Relaxed structures: P42/mnm RuO2(110) on Fm-3m Yb(110)

3 cells of RuO2(110) on 3 of Yb(110), with [1-10] along [1-1-2]; the film is strained by +3.7% and −0.7% in the plane and +0.1% along its normal. The learned potential PET-MAD placed the film on the substrate, for up to three pairs of terminations. DFT then relaxed up to 6 Å on each side of the interface, with the rest of the substrate held and the rest of the film rigid, and the same atoms of each slab alone.

The strained slab of P42/mnm RuO2(110) alone (48 O and 24 Ru atoms), relaxed in r2SCAN+rVV10:
72
Lattice="3.7827 5.3495 0 -7.5654 5.3495 0 0 0 25.6" pbc="T T F"
O 1.889 2.676 6.896
O -0.632 4.459 6.897
O -3.154 6.243 6.898
O -0.539 1.916 8.022
Ru 0.631 3.571 7.972
O -3.061 3.699 8.022
O 1.8 5.224 8.02
Ru -1.89 5.354 7.972
O -5.583 5.483 8.022
O -0.722 7.008 8.02
Ru -4.413 7.138 7.972
O -3.244 8.791 8.021
Ru 0 0.005 8.17
Ru -2.522 1.788 8.17
Ru -5.043 3.571 8.17
O 1.891 2.677 9.293
O -0.632 4.461 9.293
O -3.153 6.244 9.293
O -0.001 0.002 10.019
O -2.523 1.785 10.018
O -5.045 3.569 10.018
Ru -1.262 0.893 11.238
O -0.11 2.522 11.217
Ru -3.784 2.676 11.237
Ru 1.89 2.676 11.202
O -2.632 4.305 11.218
Ru -6.306 4.46 11.238
Ru -0.632 4.459 11.202
O 1.369 4.614 11.218
O -5.154 6.088 11.217
Ru -3.154 6.243 11.202
O -1.153 6.397 11.218
O -3.675 8.18 11.219
O -0.001 0.002 12.451
O -2.523 1.785 12.451
O -5.045 3.568 12.451
O 1.89 2.676 13.151
O -0.632 4.459 13.151
O -3.154 6.243 13.151
Ru -0.001 0.003 14.402
Ru -2.523 1.786 14.402
O -0.527 1.933 14.387
Ru -5.045 3.569 14.402
Ru 0.63 3.569 14.374
O -3.049 3.716 14.387
O 1.785 5.205 14.386
Ru -1.892 5.352 14.374
O -5.571 5.499 14.387
O -0.736 6.988 14.386
Ru -4.414 7.135 14.374
O -3.258 8.771 14.386
O 1.89 2.678 15.597
O -0.631 4.462 15.597
O -3.153 6.245 15.597
O -0.001 0.003 16.342
O -2.522 1.786 16.342
O -5.044 3.57 16.342
Ru 1.891 2.681 17.456
Ru -0.631 4.464 17.456
Ru -3.153 6.247 17.456
Ru -1.264 0.901 17.636
O -0.092 2.554 17.612
Ru -3.785 2.684 17.636
O -2.614 4.337 17.612
Ru -6.307 4.467 17.636
O 1.351 4.591 17.614
O -5.135 6.12 17.612
O -1.17 6.374 17.614
O -3.692 8.157 17.614
O -0.004 0.01 18.718
O -2.526 1.793 18.718
O -5.048 3.576 18.718
